Relaxed surfaces of LaYSe3 (Pnma)

Miller indices refer to the conventional cell with roughly a = 15.7 Å, b = 10.2 Å, c = 7.0 Å. A slab's termination, or an adsorbate's site, needn't be the most stable one. Unless it was free, the lattice is the bulk crystal's, which may come from another functional.

A (011) slab (16 La, 48 Se and 16 Y atoms), relaxed in r2SCAN+rVV10:
80
Lattice="12.3643 0 0 0 15.5546 0 0 0 27.1297" pbc="T T F"
Se 0.721 1.341 7.661
Se 6.903 6.436 7.661
Y 3.327 1.645 8.451
Y 9.509 6.132 8.451
Se 6.018 2.267 8.707
Se 12.201 5.51 8.707
Se 4.274 10.948 8.757
Se 10.456 12.383 8.757
La 6.317 8.844 9.272
La 0.135 14.488 9.272
Se 9.817 0.589 9.558
Se 3.635 7.188 9.558
Se 9.485 8.422 9.778
Se 3.303 14.91 9.778
La 11.787 2.875 9.918
La 5.605 4.902 9.918
Y 2.457 9.613 10.286
Y 8.639 13.719 10.286
Se 2.754 3.383 10.445
Se 8.936 4.395 10.445
Se 7.35 11.241 10.843
Se 1.168 12.091 10.843
Y 7.733 1.867 10.989
Y 1.551 5.91 10.989
La 10.792 10.683 11.246
La 4.61 12.649 11.246
Se 0.358 8.348 11.746
Se 6.54 14.983 11.746
Se 0.568 0.565 11.765
Se 6.75 7.212 11.765
La 3.793 1.053 12.401
La 9.975 6.725 12.401
Se 3.98 10.011 12.505
Se 10.162 13.321 12.505
Se 5.843 3.351 12.562
Se 12.026 4.426 12.562
Y 6.733 9.743 13.192
Y 0.55 13.589 13.192
Se 9.111 1.626 13.486
Se 2.929 6.152 13.486
Se 9.435 9.403 13.643
Se 3.253 13.929 13.643
Y 11.814 1.966 13.938
Y 5.632 5.812 13.938
Se 2.202 2.234 14.625
Se 8.384 5.543 14.625
Se 0.339 11.129 14.568
Se 6.521 12.203 14.568
La 2.389 8.83 14.729
La 8.572 14.502 14.729
Se 5.824 0.571 15.384
Se 12.006 7.206 15.384
Se 5.614 8.342 15.364
Se 11.796 14.99 15.364
La 7.754 2.905 15.884
La 1.572 4.872 15.884
Y 10.813 9.644 16.141
Y 4.631 13.687 16.141
Se 11.196 3.464 16.286
Se 5.014 4.313 16.286
Se 3.429 11.16 16.685
Se 9.611 12.172 16.685
Y 3.725 1.836 16.844
Y 9.907 5.942 16.844
La 6.759 10.653 17.212
La 0.577 12.679 17.212
Se 9.061 0.645 17.352
Se 2.879 7.132 17.352
Se 8.73 8.366 17.572
Se 2.547 14.966 17.572
La 12.23 1.067 17.857
La 6.047 6.71 17.857
Se 1.908 3.171 18.373
Se 8.09 4.606 18.373
Se 0.164 10.044 18.423
Se 6.346 13.287 18.423
Y 2.855 9.422 18.679
Y 9.037 13.91 18.679
Se 5.461 9.118 19.468
Se 11.643 14.214 19.468

A (011) slab (16 La, 48 Se and 16 Y atoms), relaxed in r2SCAN+rVV10 with the first 32 atoms held:
80
Lattice="12.3643 0 0 0 15.5546 0 0 0 26.95" pbc="T T F"
Se 0.244 11.153 11.479
Se 6.426 12.179 11.479
Se 2.323 2.249 11.728
Se 8.505 5.528 11.728
La 2.318 8.898 11.735
La 8.501 14.434 11.735
Se 5.8 0.567 12.298
Se 11.982 7.21 12.298
Se 5.665 8.345 12.497
Se 11.847 14.987 12.497
La 7.774 2.876 12.802
La 1.592 4.901 12.802
Y 10.694 9.665 12.951
Y 4.512 13.667 12.951
Se 11.315 3.375 13.379
Se 5.133 4.402 13.379
Se 3.317 11.153 13.571
Se 9.499 12.179 13.571
Y 3.938 1.887 13.999
Y 10.121 5.89 13.999
La 6.858 10.653 14.148
La 0.676 12.679 14.148
Se 8.968 0.567 14.453
Se 2.786 7.21 14.453
Se 8.832 8.345 14.652
Se 2.65 14.987 14.652
La 12.314 1.121 15.215
La 6.132 6.657 15.215
Se 12.31 10.026 15.222
Se 6.128 13.306 15.222
Se 2.024 3.375 15.471
Se 8.207 4.402 15.471
Se 7.144 11.202 7.83
Se 0.962 12.13 7.83
Se 12.118 8.198 8.156
Se 5.936 15.134 8.156
Y 7.423 1.702 8.509
Y 1.241 6.076 8.509
La 10.781 11.004 8.592
La 4.599 12.328 8.592
Se 0.898 0.755 8.738
Se 7.08 7.022 8.738
Se 3.782 9.703 9.373
Se 9.964 13.628 9.373
Se 5.644 3.349 9.488
Se 11.826 4.428 9.488
La 3.718 0.913 9.669
La 9.9 6.865 9.669
Y 6.545 9.528 9.897
Y 0.362 13.803 9.897
Se 9.191 1.599 10.497
Se 3.009 6.178 10.497
Se 9.238 9.52 10.656
Se 3.055 13.812 10.656
Y 12.009 1.875 10.952
Y 5.827 5.902 10.952
Y 2.624 9.653 15.998
Y 8.806 13.679 15.998
Se 5.395 1.743 16.294
Se 11.577 6.034 16.294
Se 5.442 9.376 16.453
Se 11.624 13.956 16.453
Y 8.088 1.751 17.053
Y 1.906 6.026 17.053
La 10.915 8.69 17.281
La 4.732 14.642 17.281
Se 8.988 11.127 17.462
Se 2.806 12.205 17.462
Se 10.85 1.926 17.577
Se 4.668 5.851 17.577
Se 1.371 8.533 18.212
Se 7.553 14.799 18.212
La 3.851 3.226 18.358
La 10.033 4.551 18.358
Y 7.21 9.479 18.441
Y 1.028 13.853 18.441
Se 2.514 0.421 18.794
Se 8.697 7.356 18.794
Se 7.488 3.424 19.12
Se 1.306 4.353 19.12

A (100) slab (8 La, 24 Se and 8 Y atoms), relaxed in r2SCAN+rVV10:
40
Lattice="6.9564 0 0 0 10.2217 0 0 0 30.0596" pbc="T T F"
Se 5.03 5.364 8.017
Se 5.03 9.969 8.017
Se 1.66 7.666 8.345
La 4.356 2.555 8.905
Se 0.311 2.555 9.081
Y 0.513 5.356 9.234
Y 0.513 9.976 9.234
La 4.201 7.666 9.853
Se 2.847 0.625 10.713
Se 2.847 4.486 10.713
Se 6.346 5.846 11.674
Se 6.346 9.487 11.674
La 0.969 2.555 12.122
Se 3.057 7.666 12.682
Y 4.071 0.006 13.156
Y 4.071 5.105 13.156
Se 5.215 2.555 13.362
La 0.405 7.666 13.956
Se 1.612 0.652 14.459
Se 1.612 4.459 14.459
Se 5.345 5.763 15.601
Se 5.345 9.57 15.601
La 6.551 2.555 16.103
Se 1.741 7.666 16.698
Y 2.885 5.116 16.903
Y 2.885 10.216 16.903
Se 3.899 2.555 17.378
La 5.988 7.666 17.938
Se 0.61 0.735 18.385
Se 0.61 4.376 18.385
Se 4.11 5.736 19.346
Se 4.11 9.597 19.346
La 2.755 2.555 20.207
Y 6.443 0.246 20.825
Y 6.443 4.865 20.825
Se 6.646 7.666 20.979
La 2.6 7.666 21.154
Se 5.297 2.555 21.715
Se 1.926 0.253 22.043
Se 1.926 4.858 22.043

A (211) slab (24 La, 72 Se and 24 Y atoms), relaxed in r2SCAN+rVV10 with the first 72 atoms held:
120
Lattice="12.3643 0 0 -4.5366 19.3452 0 0 0 32.111" pbc="T T F"
Y 6.157 13.211 12.132
La 1.595 9.447 12.164
Y -4.154 18.101 12.252
Se 1.889 16.108 12.444
Se 0.517 1.584 12.555
La -0.676 4.422 12.601
Se 4.296 11.138 12.716
Se 7.001 8.421 12.826
Se -1.441 18.101 12.816
Y 7.852 2.915 12.975
Y 9.713 7.882 12.991
Se 0.054 7.193 13.314
Se 2.865 4.481 13.361
La 3.864 1.576 13.497
Se -1.219 14.039 13.515
La 2.322 13.295 13.682
La 5.506 6.05 13.805
Se 9.047 5.306 13.972
La 3.964 17.769 13.99
Se 4.963 14.865 14.126
Se 7.773 12.152 14.173
Y -1.886 11.463 14.496
Y -0.025 16.43 14.512
Se 9.269 1.244 14.671
Se 0.827 10.924 14.661
Se 3.532 8.207 14.771
La 8.504 14.923 14.886
Se 7.31 17.761 14.931
Se 5.938 3.237 15.043
Y 11.982 1.244 15.235
La 6.232 9.899 15.323
Y 1.67 6.134 15.355
Se 1.264 18.792 15.446
Se 9.578 9.001 15.606
Se -0.244 4.063 15.653
Se 2.323 1.137 15.988
Se 1.591 14.789 16.123
Se 6.7 6.925 16.505
Se 4.158 11.863 16.458
Se -1.886 16.479 16.665
La 10.046 6.027 16.788
Y 2.244 9.792 16.756
Y 4.296 14.682 16.876
Se -2.024 12.689 17.068
La 7.774 1.003 17.225
Se 4.431 17.51 17.179
Se 0.382 7.719 17.34
Se 3.087 5.002 17.45
Se 7.009 14.682 17.44
Y 5.8 4.463 17.615
Y -0.598 18.841 17.599
Se 8.505 3.774 17.938
Se 11.315 1.061 17.985
Se 7.231 10.62 18.139
La 7.778 17.502 18.121
La -1.592 9.875 18.306
La 1.592 2.631 18.429
Se 5.133 1.887 18.596
La 0.05 14.35 18.614
Se 1.049 11.445 18.75
Se 3.859 8.733 18.797
Y 6.565 8.044 19.12
Y 8.426 13.011 19.136
Se 9.277 7.505 19.285
Se 0.819 17.17 19.295
Se -0.382 4.787 19.395
La 4.59 11.504 19.51
Se 3.396 14.342 19.556
Se -2.512 19.163 19.667
La 2.318 6.479 19.947
Y 3.531 17.17 19.859
Y 10.121 2.714 19.979
Se 10.429 0.107 8.06
Se 2.395 17.635 8.89
La 6.353 16.756 9.222
Se -0.74 15.366 9.402
La 0.15 1.725 9.62
Se -3.381 18.219 9.565
Se 4.723 14.406 9.917
Y 8.446 0.415 9.951
Se 0.653 4.653 9.975
Y 1.988 14.996 9.95
Se 3.337 1.881 10.247
La -0.241 18.29 10.181
Se 7.513 11.558 10.283
Y 3.365 4.67 10.68
Se 3.633 7.709 10.723
La -1.954 13.152 10.834
Se 9.775 2.781 10.882
Y 5.634 9.664 10.872
Se 1.175 12.413 10.983
Se 6.095 4.551 11.391
Se 5.488 18.169 11.548
Se 8.129 15.245 11.741
Se -1.582 10.203 11.906
Se 6.508 0.574 12.024
Se -2.594 15.352 20.087
Se 5.496 5.723 20.205
Se 8.149 0.681 20.37
Se 6.253 17.102 20.563
Se -2.181 11.375 20.72
Se 2.739 3.513 21.128
Y 10.644 6.262 21.239
Se 6.503 13.145 21.229
La 5.868 2.774 21.277
Se 0.281 8.217 21.388
Y 0.549 11.256 21.431
Se 8.765 4.368 21.828
Se 0.577 14.045 21.864
La -0.382 16.982 21.93
Se 3.261 11.273 22.136
Y 1.925 0.93 22.161
Se 11.555 1.52 22.194
Y 7.832 15.511 22.16
La 3.763 14.201 22.491
Se 2.758 17.052 22.546
Se 4.654 0.56 22.709
La 5.389 18.515 22.889
Se -3.017 17.637 23.221
Se 5.849 15.819 24.051

A (111) slab (16 La, 48 Se and 16 Y atoms), relaxed in r2SCAN+rVV10 with the first 35 atoms held:
80
Lattice="12.3643 0 0 3.9138 16.5837 0 0 0 28.0746" pbc="T T F"
Se 6.564 0.057 11.77
Se 2.865 4.196 11.943
La 5.506 5.828 11.931
Se 0.517 1.19 11.977
Y 7.852 2.585 12.009
Se 9.047 5.159 12.299
Se 3.532 8.168 12.258
La 6.232 9.946 12.316
Y 4.296 14.973 12.474
Se 9.578 9.163 12.839
La 3.864 1.445 12.883
Se 4.158 12.15 12.858
Se 7.009 15.13 13.015
Se 10.34 13.113 13.214
Y 1.67 6.34 13.397
Y 14.608 10.244 13.722
Se 5.938 3.471 13.905
Se 9.269 1.453 14.103
La 12.414 15.139 14.236
Se 12.12 4.434 14.261
Se 6.7 7.42 14.28
Y 11.982 1.611 14.644
La 10.046 6.637 14.803
Se 7.231 11.424 14.82
Se 12.746 8.416 14.861
Y 8.426 13.998 15.11
Se 15.761 15.394 15.142
La 10.772 10.756 15.188
Se 13.413 12.387 15.176
Se 9.714 16.527 15.349
Se 2.323 1.718 15.398
Se 3.087 5.837 15.724
La 4.59 12.656 15.89
Y 5.8 5.365 16.033
Se 3.859 9.796 15.977
Se 14.321 15.318 7.923
Se 13.011 3.374 8.628
Se 3.388 6.409 8.914
Se 10.941 9.144 8.994
La 0.222 0.52 9.077
Y 3.365 3.693 9.308
Se 11.039 13.623 9.326
Se 3.339 0.782 9.732
La 13.777 8.271 9.74
La 14.727 13.101 9.713
Y 12.364 16.055 9.752
Se 5.02 14.313 9.858
Se 9.792 1.91 10.035
Se 6.073 3.602 10.1
Se 6.789 7.915 10.305
La 8.359 14.615 10.483
Se 7.761 11.746 10.565
Y 9.459 7.53 10.678
Y 10.5 11.281 10.831
La 11.741 3.838 11.214
Se 13.369 10.88 11.236
Se 12.129 6.743 11.449
Se 13.946 14.928 11.74
Y 6.554 9.073 16.414
La 7.726 1.877 16.505
Se 8.514 4.836 16.671
Se 9.301 8.725 16.911
Se 10.194 12.889 17.117
Se 6.493 14.666 17.12
La 1.716 3.67 17.347
Y 3.863 0.559 17.371
Se 12.917 15.822 17.42
Se 11.226 2.31 17.464
La 2.438 8.019 17.56
Se 5.176 3.04 17.718
Y 12.907 12.998 17.787
Se 12.335 6.172 17.853
La 16.138 16.02 18.018
Se 5.344 7.324 18.14
Se 3.25 13.195 18.495
Y 10.254 4.639 18.725
Se 12.889 10.128 18.651
Y 10.917 8.275 19.037
Se 1.944 1.345 19.177
Se 9.738 6.443 20.601
